Relaxed surfaces of TaN4Si2 (P63/mmc)

Miller indices refer to the conventional cell with roughly a = 3.0 Å, c = 19.9 Å. A slab's termination, or an adsorbate's site, needn't be the most stable one. Unless it was free, the lattice is the bulk crystal's, which may come from another functional.

A (0001) slab (32 N, 16 Si and 8 Ta atoms), relaxed in r2SCAN:
56
Lattice="2.95 0 0 0 10.2243 0 0 0 31.8581" pbc="T T F"
N 1.475 0.851 7.449
N 0 3.408 7.449
N 1.475 5.963 7.449
N 0 8.52 7.449
Si 0 1.704 7.925
Si 1.475 4.259 7.93
Si 0 6.816 7.925
Si 1.475 9.372 7.93
N 0 1.704 9.663
N 1.475 4.261 9.668
N 0 6.816 9.663
N 1.475 9.373 9.668
Ta 0 0.013 10.921
Ta 1.475 2.562 10.921
Ta 0 5.125 10.921
Ta 1.475 7.674 10.921
N 0 1.704 12.18
N 1.475 4.261 12.175
N 0 6.816 12.18
N 1.475 9.373 12.175
Si 0 1.704 13.918
Si 1.475 4.26 13.914
Si 0 6.816 13.918
Si 1.475 9.372 13.914
N 1.475 0.851 14.392
N 0 3.409 14.391
N 1.475 5.964 14.392
N 0 8.521 14.391
N 0 1.705 17.467
N 1.475 4.26 17.467
N 0 6.817 17.467
N 1.475 9.372 17.467
Si 1.475 0.852 17.94
Si 0 3.409 17.945
Si 1.475 5.964 17.94
Si 0 8.521 17.945
N 1.475 0.852 19.678
N 0 3.407 19.683
N 1.475 5.964 19.678
N 0 8.519 19.683
Ta 1.475 2.544 20.937
Ta 0 5.106 20.937
Ta 1.475 7.656 20.937
Ta 0 10.218 20.937
N 1.475 0.852 22.195
N 0 3.407 22.19
N 1.475 5.964 22.195
N 0 8.52 22.19
Si 1.475 0.852 23.933
Si 0 3.409 23.929
Si 1.475 5.964 23.933
Si 0 8.521 23.929
N 0 1.705 24.409
N 1.475 4.26 24.409
N 0 6.817 24.409
N 1.475 9.372 24.409
